Relaxed structures: P-62m CaP(10-10) on R-3m Sr3V2O8(01-12)

1 cell of CaP(10-10) on 1 of Sr3V2O8(01-12), with [0001] along [2-1-10]; the film is strained by −2.2% and −2.4% in the plane and +1.6% along its normal. The learned potential PET-MAD placed the film on the substrate, for up to three pairs of terminations. DFT then relaxed up to 6 Å on each side of the interface, with the rest of the substrate held and the rest of the film rigid, and the same atoms of each slab alone.

The interface (24 Ca, 40 O, 24 P, 15 Sr and 10 V atoms), relaxed in r2SCAN+rVV10:
113
Lattice="5.5787 0 0 0 7.4446 0 0 0 61.44" pbc="T T F"
O 2.357 3.592 6.503
Sr 0.085 2.872 7.152
O 2.166 6.242 7.273
V 2.667 4.714 7.729
O 4.34 4.606 8.279
O 4.301 1.289 8.545
O 1.394 1.445 8.664
Sr 0.251 6.611 8.857
O 1.555 4.329 9.022
V 2.867 1.159 9.478
O 2.736 7.092 10.255
Sr 0.032 2.866 10.503
O 2.986 2.357 10.701
O 5.513 5.377 11.043
Sr 2.804 4.875 11.286
O 0.037 0.682 11.516
V 0 6.603 12.242
O 1.395 3.368 12.901
O 4.183 3.368 12.901
Sr 2.789 1.174 13.061
O 1.395 6.424 13.222
O 4.183 6.424 13.222
V 0 3.189 13.88
O 0 1.658 14.615
Sr 2.789 4.953 14.82
O 0 4.414 15.08
O 2.789 0.024 15.398
Sr 0 6.93 15.658
O 2.789 2.78 15.863
V 2.789 1.248 16.598
O 1.394 5.458 17.256
O 4.185 5.458 17.256
Sr 0 3.264 17.417
O 1.394 1.07 17.577
O 4.185 1.07 17.577
V 2.789 5.28 18.236
O 2.789 3.748 18.971
Sr 0 7.043 19.176
O 2.789 6.504 19.436
O 0 2.114 19.754
Sr 2.789 1.576 20.013
O 0 4.87 20.219
V 0 3.339 20.954
O 1.395 0.104 21.612
O 4.183 0.104 21.612
Sr 2.789 5.354 21.773
O 1.395 3.16 21.933
O 4.183 3.16 21.933
V 0 7.37 22.592
O 5.502 5.846 23.319
Sr 2.826 1.619 23.516
O 0.059 1.169 23.8
O 2.612 4.071 24.128
Sr 5.513 3.676 24.445
O 2.509 6.845 24.547
V 2.691 5.319 25.303
Sr 0.201 7.326 25.933
O 4.175 2.08 26.013
O 4.245 5.209 25.989
O 1.37 5.071 26.349
O 1.736 1.341 27.204
V 3.404 1.474 27.434
O 4.198 0.002 27.801
Sr 4.944 4.588 28.193
O 3.805 2.436 28.849
Ca 4.924 0.499 30.054
P 1.163 5.661 30.29
Ca 2.37 3.091 30.537
P 3.397 5.634 30.517
P 0.589 1.882 32.441
P 3.948 1.866 32.56
Ca 5.076 4.572 32.569
Ca 2.235 7.004 32.594
Ca 2.266 3.011 34.605
P 1.12 5.601 34.815
P 3.411 5.605 34.825
Ca 5.051 0.572 34.923
Ca 5.052 4.296 36.87
P 1.122 1.887 37.012
P 3.403 1.884 37.012
Ca 2.262 6.732 37.176
Ca 5.052 0.824 39.256
Ca 2.262 3.258 39.253
P 0.584 5.596 39.254
P 3.939 5.591 39.254
Ca 2.261 6.733 41.331
P 1.122 1.889 41.497
P 3.404 1.885 41.496
Ca 5.051 4.296 41.639
Ca 5.052 0.574 43.583
P 1.122 5.61 43.725
P 3.403 5.606 43.724
Ca 2.262 3.01 43.889
P 0.584 1.873 45.967
P 3.939 1.869 45.967
Ca 5.052 4.547 45.968
Ca 2.262 6.98 45.965
Ca 2.261 3.011 48.044
P 1.122 5.611 48.209
P 3.404 5.607 48.209
Ca 5.051 0.574 48.352
Ca 5.052 4.296 50.296
P 1.122 1.887 50.438
P 3.403 1.884 50.437
Ca 2.262 6.74 50.591
Ca 2.261 3.273 52.634
Ca 5.052 0.86 52.685
P 0.595 5.616 52.733
P 3.93 5.612 52.731
Ca 2.263 6.892 54.658
P 1.154 1.914 54.878
P 3.365 1.918 54.877
Ca 5.054 4.047 54.917

The strained slab of P-62m CaP(10-10) alone (24 Ca and 24 P atoms), relaxed in r2SCAN+rVV10:
48
Lattice="5.5787 0 0 0 7.4446 0 0 0 38.4" pbc="T T F"
Ca 5.065 0.3 6.909
P 1.151 5.625 6.926
P 3.398 5.627 6.923
Ca 2.276 3.198 7.194
P 0.602 1.872 9.087
P 3.949 1.871 9.087
Ca 5.064 4.584 9.107
Ca 2.275 6.954 9.158
Ca 2.276 3.006 11.203
P 1.128 5.591 11.397
P 3.423 5.591 11.396
Ca 5.065 0.556 11.507
Ca 5.065 4.284 13.45
P 1.135 1.875 13.592
P 3.416 1.872 13.592
Ca 2.275 6.72 13.757
Ca 5.065 0.812 15.836
Ca 2.275 3.246 15.833
P 0.597 5.584 15.834
P 3.952 5.579 15.834
Ca 2.274 6.721 17.911
P 1.135 1.876 18.077
P 3.417 1.873 18.076
Ca 5.064 4.284 18.219
Ca 5.065 0.562 20.163
P 1.135 5.598 20.305
P 3.416 5.594 20.305
Ca 2.275 2.998 20.47
P 0.597 1.861 22.547
P 3.952 1.857 22.547
Ca 5.065 4.535 22.549
Ca 2.275 6.968 22.546
Ca 2.274 2.998 24.624
P 1.135 5.599 24.79
P 3.417 5.595 24.789
Ca 5.064 0.562 24.932
Ca 5.065 4.284 26.876
P 1.135 1.875 27.018
P 3.416 1.872 27.018
Ca 2.275 6.728 27.171
Ca 2.274 3.261 29.214
Ca 5.065 0.848 29.265
P 0.608 5.604 29.313
P 3.943 5.6 29.311
Ca 2.276 6.88 31.238
P 1.167 1.901 31.458
P 3.378 1.906 31.457
Ca 5.067 4.034 31.497
